Relaxed surfaces of MnGaGe (P4/nmm)

Miller indices refer to the conventional cell with roughly a = 3.9 Å, c = 5.9 Å. A slab's termination, or an adsorbate's site, needn't be the most stable one. Unless it was free, the lattice is the bulk crystal's, which may come from another functional.

A (001) slab (4 Ga, 4 Ge and 4 Mn atoms), relaxed in RPBE:
12
Lattice="4.081 0 0 0 4.081 0 0 0 23.7671" pbc="T T F"
Ga 1.02 1.02 7.034
Ge 3.061 3.061 7.065
Mn 3.061 1.02 8.898
Mn 1.02 3.061 8.898
Ge 1.02 1.02 10.543
Ga 3.061 3.061 10.673
Ga 1.02 1.02 13.094
Ge 3.061 3.061 13.224
Mn 3.061 1.02 14.869
Mn 1.02 3.061 14.869
Ge 1.02 1.02 16.702
Ga 3.061 3.061 16.733

A (001) slab with O added as an adsorbate (16 Ga, 16 Ge, 16 Mn and 1 O atoms), relaxed in RPBE with the first 24 atoms held:
49
Lattice="8.1619 0 0 0 8.1619 0 0 0 23.7671" pbc="T T F"
Ga 1.02 1.02 5.784
Ga 5.101 1.02 5.784
Ge 3.061 3.061 5.815
Ge 7.142 3.061 5.815
Ga 1.02 5.101 5.784
Ga 5.101 5.101 5.784
Ge 3.061 7.142 5.815
Ge 7.142 7.142 5.815
Mn 3.061 1.02 7.648
Mn 7.142 1.02 7.648
Mn 1.02 3.061 7.648
Mn 5.101 3.061 7.648
Mn 3.061 5.101 7.648
Mn 7.142 5.101 7.648
Mn 1.02 7.142 7.648
Mn 5.101 7.142 7.648
Ge 1.02 1.02 9.293
Ge 5.101 1.02 9.293
Ge 1.02 5.101 9.293
Ge 5.101 5.101 9.293
Ga 3.061 3.061 9.423
Ga 7.142 3.061 9.423
Ga 3.061 7.142 9.423
Ga 7.142 7.142 9.423
Ga 1.036 1.005 11.849
Ga 5.142 5.06 11.85
Ga 5.053 1.034 11.851
Ga 1.007 5.149 11.85
Ge 3.097 3.054 11.989
Ge 7.114 3.088 11.968
Ge 7.148 7.106 11.99
Ge 3.002 7.201 11.992
Mn 7.097 1.022 13.479
Mn 1.019 3.107 13.477
Mn 3.115 5.151 13.534
Mn 5.051 7.089 13.534
Mn 5.122 3.038 13.743
Mn 7.163 5.08 13.744
Mn 3.07 1.035 13.79
Mn 1.006 7.133 13.786
Ge 0.895 1.148 15.197
Ge 5.15 0.89 15.357
Ga 3.019 3.172 15.373
Ge 1.152 5.054 15.354
Ga 7.032 7.185 15.371
Ga 7.171 3.032 15.458
Ge 5.062 5.142 15.494
Ga 3.135 7.068 15.616
O 0.074 1.967 16.641

A (001) slab (16 Ga, 16 Ge and 16 Mn atoms), relaxed in RPBE with the first 24 atoms held:
48
Lattice="8.1619 0 0 0 8.1619 0 0 0 23.7671" pbc="T T F"
Ga 1.02 1.02 5.784
Ga 5.101 1.02 5.784
Ge 3.061 3.061 5.815
Ge 7.142 3.061 5.815
Ga 1.02 5.101 5.784
Ga 5.101 5.101 5.784
Ge 3.061 7.142 5.815
Ge 7.142 7.142 5.815
Mn 3.061 1.02 7.648
Mn 7.142 1.02 7.648
Mn 1.02 3.061 7.648
Mn 5.101 3.061 7.648
Mn 3.061 5.101 7.648
Mn 7.142 5.101 7.648
Mn 1.02 7.142 7.648
Mn 5.101 7.142 7.648
Ge 1.02 1.02 9.293
Ge 5.101 1.02 9.293
Ge 1.02 5.101 9.293
Ge 5.101 5.101 9.293
Ga 3.061 3.061 9.423
Ga 7.142 3.061 9.423
Ga 3.061 7.142 9.423
Ga 7.142 7.142 9.423
Ga 1.019 1.022 11.854
Ga 5.1 1.022 11.852
Ga 1.019 5.102 11.852
Ga 5.101 5.101 11.851
Ge 3.06 3.064 11.979
Ge 7.139 3.063 11.978
Ge 3.06 7.143 11.98
Ge 7.138 7.142 11.979
Mn 3.061 1.024 13.631
Mn 7.139 1.025 13.629
Mn 1.017 3.065 13.628
Mn 5.099 3.064 13.624
Mn 3.061 5.104 13.628
Mn 7.137 5.104 13.625
Mn 1.016 7.142 13.627
Mn 5.098 7.143 13.628
Ge 1.021 1.022 15.451
Ge 5.101 1.029 15.454
Ga 3.058 3.07 15.508
Ga 7.138 3.065 15.51
Ge 1.013 5.103 15.451
Ge 5.104 5.1 15.455
Ga 3.061 7.141 15.504
Ga 7.135 7.146 15.506
